Relaxed structures from a DFT study of Al on B's site in free-standing monolayer h-BN

They can include metastable forms and reference structures, such as a clean host or a free molecule. Learned potentials proposed many of the starting structures, and made any amorphous part.

A slab (AlB80N81), relaxed in HSE06:
162
Lattice="22.4557 0 0 -11.2278 19.4472 0 0 0 16" pbc="T T F"
Al 0.004 0.005 7.188
N 0.003 1.703 7.492
N -9.753 18.601 7.483
N 9.758 18.601 7.467
B -1.268 2.254 7.849
B -9.911 17.223 7.835
B 9.914 17.223 7.821
B 8.644 19.423 7.827
N 2.509 1.449 7.921
N 19.949 1.45 7.898
B 1.272 2.253 7.86
N 11.229 16.552 7.885
B -8.641 19.423 7.853
B 3.743 2.161 8.217
B 18.714 2.161 8.187
N -1.265 3.649 8.2
N 1.266 3.648 8.21
B 11.228 15.126 8.171
N -8.7 16.527 8.18
N 8.7 16.527 8.156
B 7.462 17.273 8.246
N -7.435 18.719 8.197
N 7.435 18.719 8.161
B 17.44 0 8.333
N 17.462 1.443 8.321
N 18.71 3.603 8.337
B 0 4.348 8.298
N 9.98 14.401 8.307
N 12.475 14.402 8.317
B -8.72 15.103 8.345
B 8.719 15.103 8.324
B -7.462 17.273 8.28
B 5.015 0 8.372
N 4.993 1.442 8.358
N 3.746 3.603 8.364
B -2.507 4.344 8.365
B 2.507 4.343 8.383
N 6.227 16.56 8.45
B 6.236 2.161 8.504
B 16.219 2.161 8.469
N 6.238 3.601 8.544
N 16.217 3.601 8.512
B 4.99 4.319 8.508
B 17.466 4.32 8.48
N -2.501 5.772 8.538
N 0 5.773 8.508
N 11.228 12.244 8.496
B 9.981 12.966 8.455
B 12.474 12.966 8.462
N -7.479 14.395 8.516
N 7.478 14.394 8.49
B 6.233 15.12 8.531
N -6.228 16.56 8.488
B 4.983 17.284 8.534
N -4.978 18.726 8.538
N 4.977 18.726 8.497
B 7.491 0.001 8.614
B 14.964 0.001 8.579
N 7.484 1.441 8.598
N 14.972 1.441 8.564
B 13.724 2.161 8.629
N 13.724 3.601 8.633
B 7.484 4.321 8.623
B 14.971 4.321 8.597
N 2.5 5.772 8.552
N 4.99 5.76 8.605
N 14.97 5.761 8.635
N 17.465 5.76 8.582
B -3.747 6.487 8.609
B -1.25 6.488 8.584
B 1.249 6.488 8.591
B 3.746 6.487 8.625
B 16.218 6.48 8.637
N 9.981 10.084 8.624
N 12.474 10.084 8.624
B 8.734 10.805 8.62
B 11.228 10.805 8.584
B 13.721 10.805 8.625
N 8.734 12.245 8.553
N 13.721 12.245 8.564
B -7.483 12.959 8.59
B 7.483 12.959 8.572
N 4.988 14.403 8.649
B -6.234 15.12 8.563
B -4.984 17.285 8.573
B 9.981 0.001 8.709
B 12.474 0.001 8.695
N 9.98 1.441 8.692
N 12.476 1.441 8.678
B 8.731 2.161 8.653
B 11.228 2.161 8.688
N 8.732 3.601 8.655
N 11.228 3.602 8.682
B 9.98 4.321 8.677
B 12.476 4.321 8.666
N 7.485 5.761 8.656
N 9.98 5.762 8.68
N 12.475 5.762 8.672
B 6.237 6.481 8.656
B 8.733 6.482 8.676
B 11.228 6.482 8.677
B 13.723 6.482 8.663
N -3.745 7.924 8.694
N -1.249 7.924 8.697
N 1.248 7.924 8.701
N 3.745 7.924 8.704
N 6.238 7.922 8.695
N 8.733 7.923 8.679
N 11.228 7.923 8.668
N 13.722 7.923 8.672
N 16.217 7.921 8.684
B -4.992 8.643 8.708
B -2.497 8.643 8.727
B 0 8.643 8.732
B 2.496 8.643 8.731
B 4.992 8.643 8.715
B 7.486 8.643 8.686
B 9.98 8.644 8.66
B 12.475 8.644 8.658
B 14.969 8.643 8.681
N -4.992 10.083 8.737
N 4.991 10.083 8.733
N 7.487 10.084 8.674
N 14.969 10.084 8.676
B -6.239 10.802 8.701
B 6.238 10.803 8.693
N -6.238 12.242 8.68
N 6.237 12.242 8.662
B -4.991 12.963 8.713
B 4.99 12.963 8.692
N -4.989 14.403 8.679
B -3.742 15.125 8.717
B 3.742 15.125 8.688
N -3.741 16.565 8.684
N 3.74 16.565 8.65
B -2.494 17.287 8.718
B 2.494 17.287 8.693
N -2.493 18.727 8.693
N 0 18.728 8.73
N 2.492 18.727 8.666
N -2.496 10.083 8.776
N 0 10.083 8.788
N 2.496 10.083 8.774
B -3.744 10.803 8.765
B -1.248 10.803 8.796
B 1.248 10.803 8.793
B 3.743 10.803 8.758
N -3.744 12.244 8.769
N -1.248 12.244 8.812
N 1.248 12.244 8.806
N 3.743 12.244 8.754
B -2.496 12.964 8.79
B 0 12.965 8.81
B 2.495 12.964 8.776
N -2.496 14.405 8.777
N 0 14.405 8.802
N 2.495 14.405 8.758
B -1.248 15.126 8.785
B 1.248 15.126 8.774
N -1.247 16.566 8.765
N 1.247 16.566 8.752
B 0 17.287 8.753

A slab (AlB80N81, charge -1, net moment 1 μB), relaxed in HSE06:
162
Lattice="22.4557 0 0 -11.2278 19.4472 0 0 0 16" pbc="T T F"
Al 0.001 0 6.991
N 0 1.627 7.818
N -9.818 18.633 7.817
N 9.819 18.634 7.816
N 2.502 1.444 8.206
N 19.954 1.444 8.204
B -1.239 2.207 8.162
B 1.239 2.206 8.163
N 11.228 16.558 8.204
B -9.936 17.271 8.162
B 9.937 17.271 8.16
B -8.697 19.417 8.163
B 8.697 19.417 8.161
B 3.726 2.151 8.46
B 18.73 2.151 8.457
N -1.256 3.626 8.505
N 1.257 3.626 8.505
B 11.228 15.145 8.457
N -8.716 16.546 8.505
N 8.716 16.546 8.502
N -7.459 18.722 8.506
N 7.459 18.722 8.503
N 4.988 1.44 8.59
N 17.467 1.44 8.586
N 3.741 3.6 8.588
N 18.714 3.6 8.587
B -2.494 4.325 8.625
B 0 4.326 8.585
B 2.494 4.325 8.626
N 9.981 14.407 8.585
N 12.475 14.407 8.586
B -8.729 15.125 8.625
B 8.729 15.125 8.623
B -7.482 17.284 8.586
B 7.482 17.284 8.582
B -6.235 19.444 8.628
B 6.235 19.444 8.624
B 6.227 2.157 8.694
B 16.228 2.157 8.69
N 6.236 3.6 8.711
N 16.22 3.6 8.708
B 4.982 4.315 8.692
B 17.474 4.315 8.69
N 11.228 12.246 8.708
B 9.982 12.976 8.689
B 12.474 12.976 8.69
B 7.483 -0.001 8.812
B 14.973 -0.001 8.807
N 7.482 1.44 8.775
N 9.979 1.44 8.841
N 12.476 1.44 8.839
N 14.973 1.44 8.771
B 8.728 2.159 8.802
B 11.228 2.159 8.831
B 13.728 2.159 8.799
N 8.731 3.601 8.787
N 11.228 3.601 8.809
N 13.724 3.601 8.785
B 7.48 4.319 8.762
B 9.979 4.32 8.799
B 12.477 4.32 8.798
B 14.976 4.319 8.76
N -2.497 5.767 8.768
N 0 5.767 8.758
N 2.497 5.767 8.768
N 4.988 5.76 8.771
N 7.484 5.761 8.786
N 9.98 5.762 8.797
N 12.476 5.762 8.796
N 14.972 5.761 8.784
N 17.467 5.76 8.77
B -3.741 6.481 8.806
B -1.247 6.48 8.812
B 1.247 6.48 8.812
B 3.741 6.481 8.806
B 6.234 6.479 8.799
B 8.731 6.482 8.798
B 11.228 6.482 8.798
B 13.725 6.482 8.797
B 16.222 6.479 8.798
N 6.237 7.922 8.836
N 8.732 7.923 8.808
N 11.228 7.923 8.796
N 13.723 7.923 8.808
N 16.219 7.922 8.837
B 7.484 8.644 8.827
B 9.98 8.645 8.797
B 12.476 8.645 8.797
B 14.972 8.644 8.828
N 7.486 10.085 8.836
N 9.98 10.085 8.784
N 12.475 10.085 8.784
N 14.97 10.085 8.837
B 8.734 10.809 8.797
B 11.228 10.81 8.76
B 13.722 10.809 8.799
N 8.734 12.247 8.769
N 13.722 12.247 8.771
B -7.486 12.967 8.808
B 7.486 12.967 8.804
N -7.482 14.401 8.769
N 7.482 14.401 8.766
B -6.24 15.128 8.816
B 6.24 15.128 8.811
N -6.234 16.564 8.762
N 6.234 16.564 8.757
B -4.993 17.287 8.818
B 4.993 17.287 8.812
N -4.985 18.726 8.773
N 4.985 18.726 8.768
B 9.979 0 8.879
B 12.477 0 8.877
N -3.743 7.924 8.875
N -1.248 7.923 8.901
N 1.248 7.923 8.9
N 3.743 7.924 8.873
B -4.989 8.642 8.873
B -2.495 8.641 8.914
B 0 8.641 8.929
B 2.494 8.641 8.913
B 4.989 8.642 8.871
N -4.99 10.084 8.905
N 4.99 10.084 8.901
B -6.238 10.805 8.874
B -3.743 10.804 8.944
B 3.743 10.804 8.94
B 6.238 10.805 8.871
N -6.237 12.244 8.877
N 6.237 12.244 8.873
B -4.992 12.966 8.917
B 4.992 12.966 8.913
N -4.99 14.405 8.906
N 4.99 14.405 8.9
B -3.745 15.127 8.936
B 3.745 15.127 8.931
N -3.742 16.566 8.908
N 3.742 16.566 8.902
B -2.497 17.287 8.921
B 0 17.287 8.948
B 2.497 17.287 8.917
N -2.494 18.727 8.881
N 0 18.727 8.909
N 2.494 18.727 8.877
N -2.495 10.083 8.959
N 0 10.083 8.978
N 2.495 10.084 8.956
B -1.248 10.803 8.984
B 1.248 10.803 8.982
N -3.743 12.244 8.961
N -1.248 12.244 9.006
N 1.248 12.244 9.003
N 3.743 12.244 8.956
B -2.496 12.965 8.987
B 0 12.965 9.009
B 2.496 12.965 8.983
N -2.495 14.405 8.984
N 0 14.406 9.007
N 2.495 14.405 8.98
B -1.249 15.126 8.989
B 1.248 15.126 8.987
N -1.248 16.567 8.965
N 1.248 16.567 8.962

A slab (AlB80N81), relaxed in rev-vdW-DF2:
162
Lattice="22.5838 0 0 -11.2919 19.5581 0 0 0 16" pbc="T T F"
Al 0 0 7.195
N 0 1.707 7.51
N -9.813 18.704 7.511
N 9.813 18.704 7.511
N 2.522 1.456 7.931
N 20.061 1.456 7.932
B -1.277 2.263 7.871
B 1.277 2.263 7.871
N 11.292 16.646 7.932
B -9.971 17.321 7.871
B 9.971 17.321 7.872
B -8.694 19.533 7.871
B 8.694 19.533 7.872
B 3.764 2.173 8.22
B 18.82 2.173 8.221
N -1.272 3.667 8.218
N 1.272 3.667 8.217
B 11.292 15.212 8.221
N -8.752 16.623 8.218
N 8.752 16.623 8.219
N -7.48 18.826 8.217
N 7.48 18.826 8.219
B 0 4.372 8.307
B -7.506 17.372 8.307
B 7.506 17.372 8.309
B 5.043 0 8.382
B 17.541 0 8.385
N 5.021 1.451 8.361
N 17.563 1.451 8.363
N 3.767 3.623 8.361
N 18.817 3.623 8.362
B -2.521 4.367 8.383
B 2.521 4.367 8.382
N 10.037 14.484 8.363
N 12.546 14.484 8.362
B -8.77 15.191 8.383
B 8.77 15.191 8.385
B 6.272 2.174 8.498
B 16.312 2.174 8.5
N 6.274 3.622 8.531
N 16.31 3.622 8.532
B 5.018 4.344 8.498
B 17.565 4.344 8.499
N -2.515 5.805 8.544
N 0 5.806 8.508
N 2.515 5.805 8.544
N 11.292 12.314 8.532
B 10.039 13.04 8.5
B 12.545 13.04 8.499
N -7.522 14.478 8.544
N 7.522 14.478 8.547
N -6.264 16.655 8.508
N 6.264 16.655 8.511
N -5.007 18.833 8.544
N 5.007 18.833 8.547
B 7.534 0.001 8.613
B 15.05 0.001 8.615
N 7.527 1.45 8.59
N 15.057 1.45 8.592
B 8.781 2.174 8.641
B 13.803 2.174 8.642
N 8.782 3.622 8.639
N 13.802 3.622 8.64
B 7.527 4.346 8.606
B 15.057 4.346 8.607
N 5.019 5.793 8.59
N 7.528 5.794 8.639
N 15.056 5.794 8.639
N 17.565 5.793 8.591
B -3.768 6.524 8.613
B -1.257 6.525 8.583
B 1.257 6.525 8.583
B 3.768 6.524 8.612
B 6.273 6.518 8.641
B 16.311 6.518 8.641
N 10.038 10.141 8.64
N 12.546 10.141 8.639
B 8.784 10.867 8.642
B 11.292 10.866 8.607
B 13.8 10.867 8.641
N 8.784 12.315 8.592
N 13.8 12.315 8.591
B -7.526 13.033 8.613
B 7.526 13.033 8.615
B -6.269 15.207 8.583
B 6.269 15.207 8.586
B -5.013 17.384 8.583
B 5.013 17.384 8.586
B 10.038 0.001 8.706
B 12.545 0.001 8.707
N 10.037 1.45 8.684
N 12.547 1.45 8.685
B 11.292 2.174 8.684
N 11.292 3.622 8.673
B 10.037 4.346 8.663
B 12.547 4.346 8.663
N 10.037 5.795 8.666
N 12.547 5.795 8.667
B 8.783 6.519 8.663
B 11.292 6.519 8.669
B 13.801 6.519 8.663
N -3.766 7.97 8.69
N -1.255 7.97 8.687
N 1.255 7.97 8.688
N 3.766 7.97 8.69
N 6.274 7.967 8.684
N 8.783 7.968 8.673
N 11.292 7.968 8.666
N 13.801 7.968 8.673
N 16.31 7.967 8.683
B -5.02 8.693 8.705
B -2.511 8.693 8.718
B 0 8.693 8.719
B 2.511 8.693 8.718
B 5.02 8.693 8.706
B 7.529 8.692 8.684
B 10.037 8.693 8.663
B 12.546 8.693 8.663
B 15.055 8.692 8.683
N -5.019 10.141 8.732
N 5.02 10.141 8.734
N 7.529 10.141 8.685
N 15.055 10.141 8.683
B -6.274 10.864 8.705
B 6.274 10.864 8.707
N -6.273 12.312 8.69
N 6.273 12.312 8.692
B -5.019 13.037 8.718
B 5.019 13.037 8.72
N -5.017 14.486 8.687
N 5.017 14.486 8.691
B -3.763 15.211 8.72
B 3.763 15.211 8.722
N -3.762 16.66 8.688
N 3.762 16.66 8.691
B -2.508 17.386 8.719
B 2.508 17.386 8.721
N -2.507 18.835 8.691
N 0 18.835 8.734
N 2.507 18.835 8.692
N -2.51 10.141 8.764
N 0 10.141 8.774
N 2.51 10.141 8.765
B -3.765 10.865 8.757
B -1.255 10.865 8.783
B 1.255 10.865 8.784
B 3.765 10.865 8.759
N -3.764 12.314 8.764
N -1.255 12.314 8.801
N 1.255 12.314 8.802
N 3.764 12.314 8.766
B -2.51 13.039 8.783
B 0 13.039 8.805
B 2.51 13.039 8.785
N -2.509 14.488 8.774
N 0 14.488 8.802
N 2.509 14.488 8.776
B -1.255 15.212 8.784
B 1.255 15.212 8.785
N -1.254 16.661 8.765
N 1.254 16.661 8.766
B 0 17.386 8.759

A slab (AlB143N144), relaxed in r2SCAN+rVV10:
288
Lattice="29.9931 0 0 -14.9966 25.9748 0 0 0 16" pbc="T T F"
Al 0.001 0.001 7.173
N 0 1.701 7.471
N -13.524 25.125 7.473
N 13.525 25.125 7.471
B -1.271 2.255 7.832
B 1.272 2.255 7.833
B -13.68 23.747 7.833
B 13.68 23.747 7.831
B -12.408 25.949 7.833
B 12.409 25.949 7.831
N 2.513 1.451 7.894
N 27.481 1.451 7.892
N 14.997 23.074 7.893
B 3.749 2.165 8.185
B 26.244 2.165 8.181
N -1.267 3.654 8.176
N 1.268 3.654 8.177
B 14.997 21.646 8.182
N -12.466 23.05 8.176
N 12.466 23.051 8.174
N -11.198 25.246 8.177
N 11.199 25.246 8.174
B 5.024 0 8.343
B 24.969 0 8.338
N 5.002 1.445 8.326
N 24.991 1.445 8.322
N 3.753 3.61 8.327
N 26.241 3.61 8.323
B -2.512 4.351 8.341
B 0 4.356 8.263
B 2.512 4.351 8.343
N 13.747 20.921 8.322
N 16.246 20.92 8.323
B -12.484 21.624 8.341
B 12.484 21.624 8.338
B -11.225 23.797 8.263
B 11.225 23.797 8.259
B 6.247 2.165 8.473
B 23.746 2.165 8.468
N 6.249 3.608 8.514
N 23.744 3.608 8.51
B 4.999 4.328 8.474
B 24.994 4.328 8.47
N -2.505 5.784 8.503
N 0 5.785 8.462
N 2.505 5.784 8.505
B -1.252 6.501 8.538
B 1.252 6.501 8.539
N 14.996 18.759 8.509
B 13.748 19.482 8.468
B 16.245 19.482 8.469
N -11.24 20.913 8.502
N 11.24 20.913 8.498
B -9.993 21.64 8.537
B 9.992 21.641 8.532
N -9.987 23.083 8.461
N 9.987 23.083 8.456
B -8.741 23.809 8.538
B 8.741 23.809 8.532
N -8.735 25.253 8.504
N 8.735 25.253 8.498
B 7.505 0.001 8.583
B 22.488 0.001 8.577
N 7.497 1.444 8.57
N 22.496 1.444 8.565
B 8.746 2.165 8.641
B 21.247 2.165 8.636
N 21.246 3.608 8.646
B 7.497 4.328 8.608
B 22.496 4.328 8.603
N 4.999 5.771 8.571
N 22.495 5.771 8.647
N 24.994 5.771 8.568
B -3.753 6.499 8.581
B 3.753 6.499 8.584
B 6.248 6.492 8.642
B 23.745 6.492 8.639
N -1.251 7.94 8.644
N 1.25 7.94 8.645
N 13.747 16.596 8.645
N 16.246 16.596 8.646
B 12.498 17.318 8.635
B 14.996 17.318 8.603
B 17.495 17.318 8.637
N 12.498 18.76 8.564
N 17.494 18.76 8.566
B -11.245 19.475 8.58
B 11.245 19.475 8.576
N -8.746 20.922 8.642
N 8.745 20.922 8.636
N -7.495 23.088 8.642
N 7.495 23.088 8.636
B 9.999 0.001 8.706
B 19.994 0.001 8.7
N 9.996 1.444 8.697
N 19.997 1.444 8.691
B 11.246 2.165 8.73
B 18.747 2.165 8.726
N 8.747 3.608 8.651
N 11.246 3.607 8.729
N 18.747 3.608 8.725
B 9.996 4.329 8.701
B 17.497 4.329 8.747
B 19.997 4.329 8.696
N 7.498 5.771 8.651
N 9.997 5.772 8.716
N 19.996 5.772 8.712
B 8.747 6.493 8.701
B 11.247 6.493 8.742
B 18.746 6.493 8.739
B 21.246 6.493 8.697
N -3.751 7.939 8.666
N 3.751 7.939 8.667
N 6.248 7.935 8.698
N 8.748 7.936 8.73
N 21.245 7.936 8.727
N 23.745 7.935 8.695
B -5 8.659 8.706
B -2.501 8.66 8.686
B 0 8.66 8.677
B 2.5 8.66 8.687
B 5 8.659 8.708
B 7.498 8.657 8.731
B 19.996 8.658 8.748
B 22.495 8.657 8.729
N -2.5 10.102 8.743
N 0 10.102 8.739
N 2.5 10.102 8.743
B 12.497 12.988 8.747
B 14.997 12.988 8.739
B 17.496 12.988 8.748
N 12.498 14.431 8.725
N 14.996 14.431 8.711
N 17.495 14.431 8.726
B 11.248 15.153 8.725
B 13.747 15.153 8.695
B 16.246 15.153 8.696
B 18.745 15.153 8.727
N -8.748 16.594 8.75
N 8.748 16.594 8.745
N 11.249 16.596 8.691
N 18.744 16.596 8.694
B -9.998 17.315 8.704
B 9.997 17.315 8.7
N -9.996 18.757 8.663
N -7.498 18.759 8.741
N 7.498 18.759 8.734
N 9.996 18.757 8.659
B -8.747 19.479 8.684
B 8.747 19.479 8.678
N -6.248 20.924 8.736
N 6.248 20.924 8.729
B -7.497 21.645 8.675
B 7.496 21.645 8.668
N -4.998 23.089 8.741
N 4.998 23.089 8.735
B -6.247 23.81 8.685
B 6.246 23.81 8.679
N -6.245 25.254 8.665
N 3.748 25.254 8.746
N 6.245 25.254 8.659
B 12.497 0 8.767
B 14.997 0 8.785
B 17.496 0 8.764
N 12.496 1.443 8.759
N 14.997 1.443 8.777
N 17.497 1.443 8.756
B 13.746 2.164 8.768
B 16.247 2.165 8.766
N 13.747 3.607 8.764
N 16.247 3.608 8.762
B 12.496 4.329 8.75
B 14.997 4.329 8.765
N 12.497 5.772 8.753
N 14.997 5.772 8.764
N 17.496 5.772 8.75
B 13.747 6.493 8.762
B 16.247 6.493 8.761
N 11.247 7.936 8.753
N 13.747 7.937 8.764
N 16.246 7.937 8.763
N 18.746 7.936 8.75
B 9.997 8.658 8.75
B 12.497 8.658 8.762
B 14.997 8.658 8.765
B 17.496 8.658 8.76
N -5 10.102 8.751
N 5 10.102 8.752
N 7.498 10.1 8.76
N 9.998 10.101 8.763
N 12.497 10.101 8.764
N 14.997 10.101 8.763
N 17.496 10.101 8.763
N 19.995 10.101 8.762
N 22.495 10.1 8.759
B -6.249 10.823 8.768
B -3.75 10.823 8.764
B -1.25 10.823 8.76
B 1.25 10.823 8.76
B 3.75 10.823 8.764
B 6.249 10.823 8.768
B 8.748 10.822 8.768
B 11.247 10.823 8.764
B 13.747 10.823 8.761
B 16.246 10.823 8.76
B 18.746 10.823 8.764
B 21.245 10.822 8.767
N -6.249 12.266 8.788
N -3.75 12.266 8.793
N -1.25 12.266 8.793
N 1.25 12.266 8.793
N 3.75 12.266 8.792
N 6.249 12.266 8.787
N 8.748 12.266 8.776
N 11.248 12.266 8.761
N 13.747 12.266 8.75
N 16.246 12.266 8.75
N 18.745 12.266 8.762
N 21.245 12.266 8.777
B -7.499 12.987 8.786
B -4.999 12.987 8.798
B -2.5 12.987 8.803
B 0 12.987 8.803
B 2.5 12.987 8.802
B 4.999 12.987 8.797
B 7.499 12.987 8.784
B 9.998 12.988 8.766
B 19.995 12.988 8.767
N -7.499 14.43 8.788
N -4.999 14.43 8.808
N -2.5 14.43 8.818
N 0 14.43 8.819
N 2.5 14.43 8.816
N 4.999 14.43 8.805
N 7.499 14.43 8.784
N 9.998 14.431 8.755
N 19.995 14.431 8.757
B -8.748 15.152 8.767
B -6.249 15.152 8.798
B -3.749 15.152 8.816
B -1.25 15.152 8.823
B 1.25 15.152 8.821
B 3.75 15.152 8.813
B 6.249 15.152 8.794
B 8.748 15.152 8.763
N -6.249 16.595 8.792
N -3.749 16.595 8.817
N -1.25 16.595 8.827
N 1.25 16.595 8.825
N 3.749 16.595 8.813
N 6.249 16.595 8.787
B -7.498 17.316 8.763
B -4.999 17.316 8.802
B -2.5 17.316 8.822
B 0 17.316 8.827
B 2.5 17.316 8.819
B 4.999 17.316 8.796
B 7.498 17.316 8.757
N -4.999 18.759 8.792
N -2.5 18.759 8.819
N 0 18.759 8.825
N 2.5 18.759 8.815
N 4.999 18.759 8.786
B -6.249 19.481 8.758
B -3.749 19.481 8.802
B -1.25 19.481 8.821
B 1.25 19.481 8.818
B 3.749 19.481 8.796
B 6.248 19.481 8.751
N -3.749 20.924 8.792
N -1.25 20.924 8.815
N 1.25 20.924 8.813
N 3.749 20.924 8.786
B -4.999 21.646 8.758
B -2.499 21.646 8.801
B 0 21.646 8.812
B 2.499 21.646 8.797
B 4.998 21.646 8.751
N -2.499 23.089 8.791
N 0 23.089 8.805
N 2.499 23.089 8.787
B -3.749 23.81 8.763
B -1.25 23.81 8.796
B 1.25 23.81 8.794
B 3.749 23.81 8.758
N -3.748 25.254 8.751
N -1.25 25.253 8.787
N 1.25 25.253 8.785

A slab (AlB80N81, charge -1, net moment 1 μB), relaxed in rev-vdW-DF2:
162
Lattice="22.5838 0 0 -11.2919 19.5581 0 0 0 16" pbc="T T F"
Al -0.002 0 6.957
N -0.001 1.635 7.794
N -9.875 18.74 7.787
N 9.874 18.74 7.794
B -1.247 2.22 8.138
B 1.247 2.22 8.134
B -9.993 17.368 8.133
B 9.992 17.368 8.138
B -8.746 19.528 8.131
B 8.746 19.528 8.14
N 2.517 1.454 8.174
N 20.066 1.454 8.181
N 11.292 16.651 8.177
B 3.749 2.164 8.433
B 18.835 2.164 8.442
B 11.292 15.23 8.437
N -1.264 3.648 8.481
N 1.264 3.648 8.478
N -8.765 16.64 8.476
N 8.765 16.64 8.484
N -7.501 18.829 8.476
N 7.501 18.829 8.487
N 5.018 1.449 8.569
N 17.566 1.449 8.58
N 3.763 3.621 8.569
N 18.82 3.621 8.576
B -2.508 4.351 8.611
B 0 4.352 8.563
B 2.508 4.351 8.606
N 10.038 14.488 8.574
N 12.546 14.488 8.571
B -8.778 15.211 8.606
B 8.778 15.211 8.613
B -7.523 17.382 8.559
B 7.523 17.382 8.57
B -6.27 19.555 8.605
B 6.27 19.555 8.617
B 6.263 2.169 8.688
B 16.321 2.169 8.698
N 6.272 3.621 8.711
N 16.312 3.621 8.721
B 5.01 4.34 8.687
B 17.574 4.34 8.695
N 0 5.8 8.745
N 11.292 12.316 8.714
B 10.039 13.05 8.692
B 12.545 13.049 8.689
N -6.269 16.658 8.742
B 7.525 -0.001 8.813
B 15.059 -0.001 8.824
N 7.525 1.448 8.779
N 15.059 1.448 8.79
B 8.777 2.171 8.823
B 13.806 2.171 8.83
N 8.781 3.621 8.812
N 11.292 3.621 8.848
N 13.803 3.621 8.818
B 7.523 4.343 8.779
B 10.035 4.345 8.833
B 12.548 4.345 8.836
B 15.061 4.343 8.787
N -2.511 5.8 8.763
N 2.511 5.8 8.759
N 5.017 5.793 8.778
N 7.527 5.794 8.811
N 10.037 5.795 8.834
N 12.547 5.795 8.836
N 15.057 5.794 8.817
N 17.567 5.793 8.785
B -3.762 6.518 8.817
B -1.254 6.517 8.809
B 1.254 6.517 8.807
B 3.762 6.518 8.812
B 6.269 6.516 8.82
B 8.78 6.519 8.831
B 11.292 6.519 8.837
B 13.804 6.519 8.835
B 16.315 6.516 8.826
N 8.782 7.968 8.844
N 11.292 7.969 8.834
N 13.802 7.968 8.846
B 10.037 8.695 8.832
B 12.547 8.695 8.833
N 10.037 10.143 8.813
N 12.547 10.143 8.812
B 8.783 10.871 8.824
B 11.292 10.872 8.781
B 13.801 10.871 8.822
N 8.784 12.317 8.783
N 13.8 12.317 8.78
B -7.528 13.042 8.812
B 7.528 13.042 8.818
N -7.525 14.484 8.758
N 7.525 14.484 8.766
B -6.275 15.214 8.805
B 6.275 15.214 8.815
N 6.269 16.658 8.754
B -5.021 17.385 8.806
B 5.021 17.385 8.818
N -5.014 18.833 8.758
N 5.014 18.833 8.771
B 10.036 0 8.905
B 12.548 0 8.909
N 10.036 1.449 8.871
N 12.548 1.449 8.875
B 11.292 2.172 8.867
N -3.764 7.968 8.896
N -1.255 7.968 8.911
N 1.255 7.968 8.91
N 3.764 7.968 8.893
N 6.273 7.967 8.867
N 16.311 7.967 8.871
B -5.017 8.692 8.904
B -2.508 8.69 8.935
B 0 8.69 8.946
B 2.509 8.69 8.934
B 5.018 8.692 8.902
B 7.527 8.693 8.862
B 15.057 8.693 8.864
N -5.019 10.141 8.936
N 5.019 10.141 8.937
N 7.528 10.142 8.869
N 15.056 10.142 8.869
B -6.274 10.867 8.902
B 6.274 10.867 8.904
N -6.273 12.314 8.893
N 6.273 12.314 8.898
B -5.02 13.041 8.933
B 5.02 13.041 8.939
N -5.018 14.488 8.908
N 5.019 14.488 8.917
B -3.766 15.213 8.944
N -3.764 16.661 8.909
N 3.764 16.661 8.919
B -2.512 17.386 8.935
B 2.512 17.386 8.942
N -2.509 18.834 8.895
N 0 18.834 8.941
N 2.509 18.834 8.903
N -2.509 10.141 8.987
N 0 10.141 9.006
N 2.51 10.141 8.988
B -3.764 10.865 8.973
B -1.255 10.864 9.014
B 1.255 10.864 9.015
B 3.765 10.865 8.975
N -3.764 12.315 8.986
N -1.255 12.314 9.038
N 1.255 12.314 9.039
N 3.765 12.314 8.99
B -2.51 13.039 9.014
B 0 13.039 9.043
B 2.511 13.039 9.017
N -2.51 14.488 9.005
N 0 14.488 9.04
N 2.51 14.488 9.01
B -1.256 15.213 9.015
B 1.256 15.213 9.019
B 3.767 15.213 8.953
N -1.255 16.661 8.989
N 1.255 16.661 8.993
B 0 17.386 8.978
